Relaxed structures: amorphous Si69Ca31 oxynitride with 58% N

A learned potential made each cell by melting and quenching, and DFT then relaxed it at 0 K.

A cell of the glass, with its volume free (Ca13N32O23Si29), relaxed in r2SCAN+rVV10:
97
Lattice="10.6983 0 0 0 10.6983 0 0 0 10.6983" pbc="T T T"
Si 8.763 9.397 0.001
N 9.709 0.188 0.108
N 9.082 5.154 0.08
N 1.135 5.369 0.114
N 0.088 2.774 0.375
Ca 7.104 0.879 0.458
N 6.288 4.93 0.463
Si 4.565 4.512 0.621
O 4.13 2.86 0.88
O 5.438 7.581 0.917
Ca 3.661 8.912 0.977
Si 10.029 1.492 1.158
N 1.508 9.64 1.188
O 5.109 0.198 1.341
N 7.778 9.191 1.343
Ca 0.847 7.195 1.617
Si 6.018 6.239 1.653
Si 4.541 1.6 1.923
Ca 1.704 3.245 2.079
Si 8.38 7.826 2.098
N 4.634 5.27 2.167
N 8.688 1.588 2.347
N 0.395 1.021 2.494
Si 1.671 10.618 2.487
O 5.947 2.278 2.586
N 3.087 1.182 2.749
N 7.218 6.799 2.715
N 3.145 7.544 2.911
O 9.743 7.827 2.9
Ca 5.944 9.047 2.851
Si 7.462 2.344 3.214
Si 3.514 5.901 3.266
N 2.07 5.036 3.427
O 7.981 3.89 3.497
Si 9.889 1.187 3.69
N 2.133 9.874 4.029
O 10.189 5.493 4.242
Si 2.981 0.63 4.414
N 10.337 2.724 4.422
Si 2.765 8.262 4.388
Si 9.31 4.114 4.55
O 7.351 1.725 4.726
Si 1.14 5.504 4.73
O 4.459 5.797 4.671
N 9.494 10.686 4.769
N 6.836 9.694 4.941
Ca 8.831 7.546 5.022
Ca 6.279 4.175 5.229
N 4.367 8.398 5.237
N 4.381 0.464 5.339
N 1.691 7.101 5.292
Si 7.925 0.235 5.389
N 2.238 1.795 5.424
Si 5.329 9.771 5.744
Si 0.786 2.655 5.753
O 6.715 6.554 5.799
Si 4.966 6.868 5.797
O 8.585 4.293 5.95
O 4.587 3.136 6.089
N 1.007 4.364 6.053
Si 3.767 1.794 6.342
Si 1.28 7.443 6.94
O 10.39 7.914 6.929
Ca 10.474 10.351 6.983
N 8.115 0.477 7.1
O 0.129 1.962 7.086
Si 6.561 6.003 7.447
N 4.858 6.339 7.385
O 2.301 8.671 7.364
N 5.612 9.798 7.45
Ca 8.589 2.908 7.748
O 6.718 4.405 7.671
Si 1.113 4.591 7.737
N 3.656 1.355 7.961
N 1.482 6.198 8.12
Ca 4.44 4.001 8.168
Si 7.066 10.446 8.158
O 2.242 3.639 8.312
Si 4.659 0.162 8.467
O 7.395 6.89 8.472
O 10.427 4.257 8.674
Ca 1.476 1.768 9.05
Ca 9.599 6.747 8.951
Si 2.397 9.04 8.98
N 1.139 10.147 9.139
O 6.072 0.729 9.164
Ca 5.133 7.45 9.388
O 7.795 9.594 9.36
O 3.872 9.781 9.428
Si 2.305 6.065 9.789
N 3.814 5.262 10.046
N 2.617 7.719 10.001
O 7.706 2.8 10.091
Si 10.551 4.35 10.444
N 10.068 8.344 10.55
Si 7.714 4.292 10.636
Si 0.398 9.751 10.597

A cell of the glass, with its volume free (Ca13N32O23Si29), relaxed in r2SCAN+rVV10:
97
Lattice="10.7558 0 0 0 10.7558 0 0 0 10.7558" pbc="T T T"
O 3.016 10.04 0.305
O 8.929 5.313 0.476
Si 0.581 7.543 0.495
O 4.2 7.427 0.608
N 6.978 2.548 0.662
O 9.853 8.463 0.865
O 2.726 3.741 1.041
N 8.095 10.313 0.974
Ca 9.338 1.447 1.068
Si 5.847 6.951 1.07
Si 5.504 1.942 1.184
N 0.68 5.992 1.187
Si 6.531 9.856 1.267
Si 9.905 5.819 1.707
N 1.363 8.46 1.668
Si 2.212 9.924 1.775
N 5.502 0.373 1.901
N 5.751 5.568 1.949
N 0.683 0.04 2.103
N 6.313 8.303 2.063
Ca 7.542 4.161 2.301
Si 10.624 9.203 2.304
O 4.781 2.793 2.388
Si 3.263 3.372 2.554
Ca 2.834 7.001 2.634
N 3.273 9.68 2.995
N 9.071 5.94 3.079
O 10.084 2.16 3.184
Si 0.709 1.319 3.322
Si 4.589 10.644 3.338
N 2.191 2.343 3.363
O 3.626 4.749 3.463
Si 5.205 5.409 3.513
N 10.071 8.627 3.74
Si 6.214 8.193 3.777
O 6.384 4.46 4.201
N 4.979 6.971 4.246
Si 9.172 7.231 4.234
N 5.786 9.759 4.244
O 7.602 7.787 4.54
N 4.098 0.819 4.836
N 1.028 0.661 4.877
O 2.341 7.072 4.87
Si 2.47 1.603 4.976
Ca 1.093 9.032 5.302
Si 3.823 7.314 5.528
Si 5.066 10.291 5.698
Ca 9.89 2.075 5.785
Si 6.72 3.942 5.76
Ca 1.408 5.105 5.827
N 9.7 6.751 5.761
N 7.424 2.432 5.877
N 4.07 8.958 6.174
N 2.382 2.746 6.291
O 5.259 4.154 6.396
O 7.545 5.168 6.53
O 10.042 4.197 6.645
Ca 4.625 2.205 6.75
Si 9.127 5.551 6.754
N 6.064 0.084 6.917
Ca 8.472 8.973 6.903
N 3.94 6.606 7.084
Si 7.203 1.354 7.194
O 0.057 8.601 7.388
O 8.729 0.66 7.509
Si 4.419 8.149 7.647
Si 1.966 2.041 7.811
O 0.997 5.952 7.821
N 0.367 1.648 7.926
O 6.061 8.029 8.028
O 3.048 0.859 8.101
Ca 5.657 5.354 8.14
Si 0.028 7.212 8.291
N 9.235 6.202 8.498
N 6.51 2.078 8.576
Si 9.796 1.142 8.825
Ca 10.699 3.982 8.86
Ca 1.443 9.952 8.89
N 3.58 8.667 8.975
Ca 4.988 0.436 9.1
O 2.227 3.098 9.197
Ca 2.739 6.344 9.158
N 8.29 8.91 9.206
O 7.367 4.467 9.417
Si 6.772 8.373 9.497
N 9.118 2.47 9.648
O 4.183 4.676 9.73
N 0.845 7.727 9.673
Si 7.453 2.806 9.771
Si 8.146 5.821 9.85
N 10.225 10.709 9.954
Si 3.419 3.413 10.328
N 6.82 6.858 10.349
Si 4.088 8.873 10.53
N 5.738 9.408 10.471
Si 9.044 9.649 10.498
O 4.356 2.082 10.672

A cell of the glass, with its volume free (Ca14N34O25Si31), relaxed in r2SCAN+rVV10:
104
Lattice="11.0041 0 0 0 11.0041 0 0 0 11.0041" pbc="T T T"
N 8.868 2.313 0.06
O 6.5 5.567 0.272
Ca 4.625 4.159 0.584
Si 10.359 8.795 0.561
N 8.706 9.059 0.646
N 0.004 7.281 0.704
N 0.239 10.169 0.878
O 3.973 6.826 0.956
O 1.505 2.714 1.093
N 10.393 4.559 1.198
Si 9.108 3.338 1.342
N 4.812 0.322 1.358
Ca 9.236 0.399 1.441
Si 10.082 6.192 1.623
Ca 2.428 0.653 1.762
Si 7.158 5.499 1.774
Ca 2.119 7.89 1.801
N 8.427 6.635 1.88
O 7.752 3.976 2.016
Si 0.479 3.442 2.053
O 6.193 8.012 2.073
Si 7.808 8.502 2.079
Si 4.868 6.914 2.276
N 10.079 2.51 2.576
N 7.427 10.316 2.587
Si 5.81 10.932 2.62
N 5.767 5.509 2.765
N 10.725 6.436 3.312
O 2.336 9.612 3.28
N 1.337 4.036 3.469
N 3.951 7.444 3.626
N 8.593 8.486 3.708
O 5.97 1.213 3.833
O 1.716 1.299 3.82
N 5.08 9.993 3.877
Ca 6.17 3.445 4.045
Si 3.69 9.071 4.023
Si 8.291 10.249 4.148
N 9.596 0.351 4.192
Si 9.671 2.093 4.225
Si 0.635 5.357 4.198
Si 9.42 7.09 4.32
Ca 6.404 7.266 4.43
Si 1.51 2.641 4.645
Ca 0.71 10.443 4.74
N 8.325 2.901 4.849
O 8.457 5.799 4.756
Si 5.83 0.029 5.043
N 10.945 2.681 5.378
N 7.319 10.437 5.562
O 2.657 2.92 5.741
Si 8.229 4.33 5.742
O 10.094 7.696 5.666
O 3.46 9.191 5.655
N 0.639 5.481 5.843
O 4.786 0.435 6.231
N 6.599 4.411 6.225
Ca 3.334 6.807 6.271
O 5.583 7.012 6.382
Si 10.987 3.933 6.672
Si 0.163 6.996 6.725
Ca 8.763 1.26 6.907
N 1.463 8.022 6.882
Si 4.039 10.1 6.9
O 10.915 10.239 6.986
N 9.354 4.354 7.072
Si 6.317 5.792 7.147
Si 2.621 3.389 7.368
N 3.724 4.655 7.38
O 7.844 6.527 7.357
Ca 7.159 8.761 7.387
Si 1.266 9.464 7.671
O 5.083 9.319 7.779
N 2.635 10.529 7.77
N 1.027 3.535 7.897
Si 9.113 5.752 8.143
Ca 5.59 2.988 8.169
N 10.543 6.559 8.202
O 3.34 2.127 8.251
O 7.57 2.033 8.519
Si 10.182 10.386 8.561
O 10.211 0.968 8.739
O 3.411 7.02 8.708
Si 3.99 5.505 8.821
N 5.779 5.591 8.789
N 8.718 9.679 8.783
Si 3.025 0.7 9.024
N 0.493 9.437 9.247
O 4.476 0.208 9.643
O 8.393 5.617 9.609
Ca 1.327 6.88 9.624
Ca 0.331 2.473 9.922
Si 6.919 6.366 9.89
N 6.8 8.056 9.908
Ca 4.485 8.638 9.898
Si 7.521 1.798 10.13
O 3.295 4.775 10.074
Si 7.77 9.466 10.166
N 1.918 0.695 10.26
N 7.076 0.048 10.546
N 5.924 2.375 10.596
Si 1.356 10.148 10.563
Si 5.491 0.74 10.87
O 2.488 9.022 10.906
